Relaxed point defects in SiGeTe3 (P-1)

Each is one defect in a periodic cell, named by the atoms that it adds and removes. Nearby atoms may have rearranged, and its site needn't be the most stable one. Unless it was free, the lattice is the bulk crystal's, which may come from another functional.

One Ge vacancy (Ge15Si16Te48), relaxed in r2SCAN+rVV10:
79
Lattice="15.0647 -0.0163 0.52 -22.5833 -13.1887 -0.0239 22.1124 0.7889 -13.1611" pbc="T T T"
Te 1.884 -10.016 -11.777
Te 8.966 -5.851 -11.78
Te -2.078 -12.278 -11.588
Te 5.462 -8.085 -11.627
Te 5.699 -12.334 -11.485
Te 13.312 -8.12 -11.522
Te 16.594 -5.776 -11.472
Te 16.951 -1.236 -11.467
Te 9.214 -9.988 -11.417
Te 12.887 -3.438 -11.269
Te 24.427 -1.189 -11.274
Te 20.469 -3.554 -11.024
Si 7.865 -7.927 -10.907
Si 15.631 -7.935 -10.599
Ge 5.345 -10.158 -10.065
Si 18.793 -0.206 -10.093
Si 26.338 -0.003 -10.114
Ge 14.938 -4.421 -9.979
Ge 12.889 -10.009 -9.827
Ge 22.539 -4.416 -9.717
Si 12.241 -1.788 -9.432
Ge 16.094 -2.38 -9.295
Te 2.863 -10.722 -9.208
Ge 10.564 -9.908 -9.165
Ge 23.666 -2.344 -9.057
Si 19.796 -2.053 -9.112
Si 7.821 -7.749 -8.587
Si 15.591 -7.781 -8.273
Te -4.67 -12.011 -8.206
Te -0.782 -9.848 -8.15
Te 2.84 -7.714 -7.989
Te 6.743 -5.559 -8.003
Te 14.208 -1.09 -8.002
Te 10.5 -2.732 -7.871
Te 6.666 -9.858 -7.831
Te 10.201 -7.745 -7.804
Te 14.22 -5.697 -7.826
Te 21.722 -1.257 -7.682
Te 17.987 -2.969 -7.604
Te -3.447 -9.482 -5.047
Te -7.162 -11.24 -4.93
Te 0.358 -6.874 -4.861
Te 4.36 -4.729 -4.863
Te 4.087 -9.536 -4.808
Te 7.939 -2.682 -4.762
Te 0.37 -11.267 -4.697
Te 11.737 -0.441 -4.681
Te 7.859 -6.909 -4.557
Te 11.884 -4.729 -4.592
Te 15.442 -2.673 -4.511
Te 19.245 -0.446 -4.463
Si -0.814 -4.736 -4.282
Si 6.72 -4.742 -4.009
Ge -9.099 -10.093 -3.599
Si -5.235 -10.413 -3.522
Ge 4.038 -2.555 -3.51
Ge -1.544 -10.078 -3.373
Si 2.285 -10.438 -3.274
Ge 11.57 -2.568 -3.217
Ge -7.969 -8.062 -2.866
Si -11.763 -12.263 -2.802
Ge 1.733 -2.477 -2.819
Ge -0.413 -8.047 -2.658
Si -4.216 -12.268 -2.563
Ge 9.264 -2.486 -2.532
Si -0.929 -4.586 -1.959
Si 6.595 -4.582 -1.689
Te -5.865 -8.927 -1.577
Te -9.905 -11.264 -1.423
Te 1.633 -8.952 -1.34
Te 9.091 -0.191 -1.327
Te -2.345 -11.267 -1.205
Te 5.293 -2.491 -1.212
Te -2.008 -6.693 -1.129
Te 1.423 -4.409 -1.133
Te 16.639 -0.197 -1.084
Te 5.498 -6.679 -0.863
Te 12.846 -2.513 -0.934
Te 8.939 -4.413 -0.844
